Relaxed crystal structures

CaAg (P63/mmc), relaxed in r2SCAN:
{"group": "P6_3/mmc", "cell": {"a": 9.09, "c": 4.773}, "sites": [["Ca", "6h", 0.1893, 0.3786, 0.75], ["Ag", "6h", 0.4407, 0.8814, 0.25]]}

CaAgAl (Pnma), relaxed in r2SCAN:
{"group": "Pnma", "cell": {"a": 7.283, "b": 4.519, "c": 8.051}, "sites": [["Ca", "4c", -0.0231, 0.25, 0.6783], ["Ag", "4c", 0.2165, 0.25, 0.1287], ["Al", "4c", 0.3586, 0.25, 0.4431]]}

Ca4Ag4Al (I4/mmm), relaxed in r2SCAN:
{"group": "I4/mmm", "cell": {"a": 10.13, "c": 4.617}, "sites": [["Ca", "8j", 0.2612, 0, 0.5], ["Ag", "8h", 0.19, 0.19, 0], ["Al", "2a", 0, 0, 0]]}

Ca9Ag2Zn7 (Pmmm), relaxed in r2SCAN:
{"group": "Pmmm", "cell": {"a": 10.855, "b": 10.651, "c": 4.453}, "sites": [["Zn", "1a", 0, 0, 0], ["Ag", "2i", 0.2543, 0, 0], ["Zn", "2j", 0.3894, 0, 0.5], ["Zn", "2m", 0, 0.2589, 0], ["Zn", "2n", 0, 0.387, 0.5], ["Ca", "4z", 0.1826, 0.1846, 0.5], ["Ca", "2o", 0.5, 0.1795, 0], ["Ca", "2k", 0.1773, 0.5, 0], ["Ca", "1h", 0.5, 0.5, 0.5]]}

Ca9Ag4Si5 (P4/mmm), relaxed in r2SCAN:
{"group": "P4/mmm", "cell": {"a": 10.626, "c": 4.434}, "sites": [["Si", "1a", 0, 0, 0], ["Ag", "4l", 0.2685, 0, 0], ["Si", "4m", 0.3902, 0, 0.5], ["Ca", "4k", 0.173, 0.173, 0.5], ["Ca", "4n", 0.1862, 0.5, 0], ["Ca", "1d", 0.5, 0.5, 0.5]]}

Ca9Ag5Si4 (P4/mmm), relaxed in r2SCAN:
{"group": "P4/mmm", "cell": {"a": 10.855, "c": 4.352}, "sites": [["Ag", "1a", 0, 0, 0], ["Ag", "4l", 0.2663, 0, 0], ["Si", "4m", 0.3926, 0, 0.5], ["Ca", "4k", 0.1804, 0.1804, 0.5], ["Ca", "4n", 0.179, 0.5, 0], ["Ca", "1d", 0.5, 0.5, 0.5]]}

Ca9Ag2Al7 (Pmmm), relaxed in r2SCAN:
{"group": "Pmmm", "cell": {"a": 11.43, "b": 10.803, "c": 4.467}, "sites": [["Al", "1a", 0, 0, 0], ["Ag", "2i", 0.2704, 0, 0], ["Al", "2j", 0.3904, 0, 0.5], ["Al", "2m", 0, 0.259, 0], ["Al", "2n", 0, 0.3843, 0.5], ["Ca", "4z", 0.1786, 0.172, 0.5], ["Ca", "2o", 0.5, 0.1845, 0], ["Ca", "2k", 0.1897, 0.5, 0], ["Ca", "1h", 0.5, 0.5, 0.5]]}

Ca6Ag4Zn3 (Cmmm), relaxed in r2SCAN:
{"group": "Cmmm", "cell": {"a": 4.539, "b": 14.366, "c": 10.855}, "sites": [["Zn", "2a", 0, 0, 0], ["Ag", "4i", 0, 0.1879, 0], ["Ag", "4k", 0, 0, 0.2563], ["Zn", "4l", 0.5, 0, 0.3878], ["Ca", "8n", 0.5, 0.1353, 0.1758], ["Ca", "4j", 0, 0.1302, 0.5]]}

Ca4AgZn4 (I4/mmm), relaxed in r2SCAN:
{"group": "I4/mmm", "cell": {"a": 9.831, "c": 4.632}, "sites": [["Ca", "8j", 0.2664, 0, 0.5], ["Zn", "8h", 0.1951, 0.1951, 0], ["Ag", "2a", 0, 0, 0]]}

Ca4Ag4Al (I4/mmm), relaxed in PBEsol:
{"group": "I4/mmm", "cell": {"a": 9.972, "c": 4.617}, "sites": [["Ca", "8j", 0.2618, 0, 0.5], ["Ag", "8h", 0.19, 0.19, 0], ["Al", "2a", 0, 0, 0]]}

Ca4Ag4Ga (I4/mmm), relaxed in PBEsol:
{"group": "I4/mmm", "cell": {"a": 9.943, "c": 4.62}, "sites": [["Ca", "8j", 0.2602, 0, 0.5], ["Ag", "8h", 0.1908, 0.1908, 0], ["Ga", "2a", 0, 0, 0]]}

Ca4Ag4Cd (I4/mmm), relaxed in PBEsol:
{"group": "I4/mmm", "cell": {"a": 10.207, "c": 4.55}, "sites": [["Ca", "8j", 0.266, 0, 0.5], ["Ag", "8h", 0.1945, 0.1945, 0], ["Cd", "2a", 0, 0, 0]]}

Ca4Ag4Cd (I4/mmm), relaxed in r2SCAN:
{"group": "I4/mmm", "cell": {"a": 10.326, "c": 4.593}, "sites": [["Ca", "8j", 0.2663, 0, 0.5], ["Ag", "8h", 0.1947, 0.1947, 0], ["Cd", "2a", 0, 0, 0]]}

Ca9Ag2Zn7 (P2/m), relaxed in r2SCAN:
{"group": "P2/m", "cell": {"a": 10.857, "b": 4.434, "c": 10.658, "beta": 93.51}, "sites": [["Zn", "1a", 0, 0, 0], ["Ag", "2m", 0.2541, 0, 0.0224], ["Zn", "2n", 0.3898, 0.5, 0.0117], ["Zn", "2m", 0.0196, 0, 0.2593], ["Zn", "2n", 0.0104, 0.5, 0.387], ["Ca", "2n", 0.2137, 0.5, 0.2167], ["Ca", "2n", 0.846, 0.5, 0.1551], ["Ca", "2m", 0.5272, 0, 0.1778], ["Ca", "2m", 0.1755, 0, 0.5267], ["Ca", "1h", 0.5, 0.5, 0.5]]}

Ca9Cu7Ag2 (Pmmm), relaxed in r2SCAN:
{"group": "Pmmm", "cell": {"a": 10.667, "b": 10.469, "c": 4.288}, "sites": [["Cu", "1a", 0, 0, 0], ["Ag", "2i", 0.2522, 0, 0], ["Cu", "2j", 0.3902, 0, 0.5], ["Cu", "2m", 0, 0.2614, 0], ["Cu", "2n", 0, 0.3866, 0.5], ["Ca", "4z", 0.1763, 0.1835, 0.5], ["Ca", "2o", 0.5, 0.1753, 0], ["Ca", "2k", 0.1713, 0.5, 0], ["Ca", "1h", 0.5, 0.5, 0.5]]}
